Relaxed structures: Fm-3m LiI(100) on P21/c As2Se3(010)

3 cells of LiI(100) on 1 of As2Se3(010), with [011] along [100]; the film is strained by +2.0% and −4.3% in the plane and +0.9% along its normal. The learned potential PET-MAD placed the film on the substrate, for up to three pairs of terminations. DFT then relaxed up to 6 Å on each side of the interface, with the rest of the substrate held and the rest of the film rigid, and the same atoms of each slab alone.

The interface (20 As, 21 I, 21 Li and 30 Se atoms), relaxed in r2SCAN+rVV10:
92
Lattice="4.3063 0 0 -0.1093 12.1222 0 0 0 57.6" pbc="T T F"
Se 2.314 10.37 6.828
Se 2.379 4.961 6.984
As 3.853 12.05 7.678
As 3.94 3.297 7.82
Se 0.331 7.639 7.877
Se 2.532 1.573 8.817
As 1.745 9.346 8.911
As 1.745 6.024 9.03
Se 0.171 11.004 9.735
Se 0.216 4.325 9.912
Se 4.123 7.921 11.812
Se 4.177 1.185 12.097
As 2.615 6.195 12.66
As 2.608 2.859 12.878
Se 1.805 10.65 12.924
Se 4.013 4.589 13.885
As 0.4 8.92 13.931
As 0.517 0.134 14.15
Se 1.97 7.246 14.712
Se 2.025 1.86 14.997
Se 2.172 10.262 16.803
Se 2.227 4.877 17.088
As 3.68 11.988 17.651
As 3.797 3.203 17.869
Se 0.184 7.533 17.915
Se 2.391 1.472 18.876
As 1.589 9.264 18.922
As 1.582 5.927 19.141
Se 0.02 10.938 19.703
Se 0.074 4.201 19.988
Se 4.123 7.921 21.794
Se 4.177 1.185 22.079
As 2.615 6.195 22.642
As 2.608 2.859 22.86
Se 1.805 10.65 22.906
Se 4.013 4.589 23.867
As 0.4 8.92 23.913
As 0.517 0.134 24.131
Se 1.97 7.246 24.694
Se 2.025 1.86 24.979
Se 2.359 10.291 26.883
Se 2.41 4.957 27.054
As 3.867 12.044 27.662
As 3.974 3.258 27.774
Se 0.383 7.609 28.065
Se 2.582 1.545 28.817
As 1.798 9.353 29.029
As 1.819 5.928 29.163
Se 0.227 11.074 29.758
Se 0.265 4.203 29.906
I 2.088 1.61 32.736
I 1.972 9.662 32.729
I 2.011 5.686 32.814
Li 4.211 3.593 32.874
Li 4.13 11.75 32.868
Li 4.149 7.675 33.036
Li 2.059 1.619 35.662
I 4.191 3.634 35.79
Li 2.014 5.639 35.77
I 4.144 7.685 35.839
Li 1.974 9.716 35.752
I 4.119 11.712 35.774
I 2.053 1.616 38.794
Li 4.188 3.636 38.794
I 2.017 5.657 38.794
Li 4.151 7.677 38.794
I 1.98 9.697 38.794
Li 4.115 11.718 38.794
Li 2.053 1.616 41.807
I 4.188 3.636 41.807
Li 2.017 5.657 41.807
I 4.151 7.677 41.807
Li 1.98 9.697 41.807
I 4.115 11.718 41.807
I 2.053 1.616 44.821
Li 4.188 3.636 44.821
I 2.017 5.657 44.821
Li 4.151 7.677 44.821
I 1.98 9.697 44.821
Li 4.115 11.718 44.821
I 4.194 3.635 47.755
I 4.158 7.676 47.755
I 4.121 11.716 47.755
Li 2.067 1.621 47.895
Li 2.031 5.661 47.895
Li 1.994 9.702 47.895
Li 4.19 3.636 50.556
Li 4.153 7.676 50.556
Li 4.117 11.717 50.556
I 2.056 1.611 50.836
I 2.019 5.652 50.836
I 1.983 9.693 50.836

The strained slab of Fm-3m LiI(100) alone (21 I and 21 Li atoms), relaxed in r2SCAN+rVV10:
42
Lattice="4.3063 0 0 -0.1093 12.1222 0 0 0 32" pbc="T T F"
I 2.067 1.62 6.969
I 2.016 5.662 6.965
I 1.985 9.7 6.968
Li 4.208 3.643 7.253
Li 4.154 7.68 7.25
Li 4.128 11.708 7.254
Li 2.051 1.629 9.904
Li 2.011 5.667 9.908
Li 1.976 9.709 9.914
I 4.189 3.641 10.054
I 4.15 7.682 10.054
I 4.118 11.724 10.055
I 2.054 1.624 12.993
Li 4.189 3.644 12.993
I 2.017 5.664 12.993
Li 4.152 7.685 12.993
I 1.981 9.705 12.993
Li 4.116 11.725 12.993
Li 2.054 1.624 16.006
I 4.189 3.644 16.006
Li 2.017 5.664 16.006
I 4.152 7.685 16.006
Li 1.981 9.705 16.006
I 4.116 11.725 16.006
I 2.054 1.624 19.019
Li 4.189 3.644 19.019
I 2.017 5.664 19.019
Li 4.152 7.685 19.019
I 1.981 9.705 19.019
Li 4.116 11.725 19.019
I 4.195 3.642 21.954
I 4.159 7.683 21.954
I 4.122 11.724 21.954
Li 2.068 1.629 22.094
Li 2.032 5.669 22.094
Li 1.995 9.71 22.094
Li 4.191 3.643 24.755
Li 4.154 7.684 24.755
Li 4.118 11.725 24.755
I 2.057 1.619 25.035
I 2.02 5.66 25.035
I 1.984 9.7 25.035
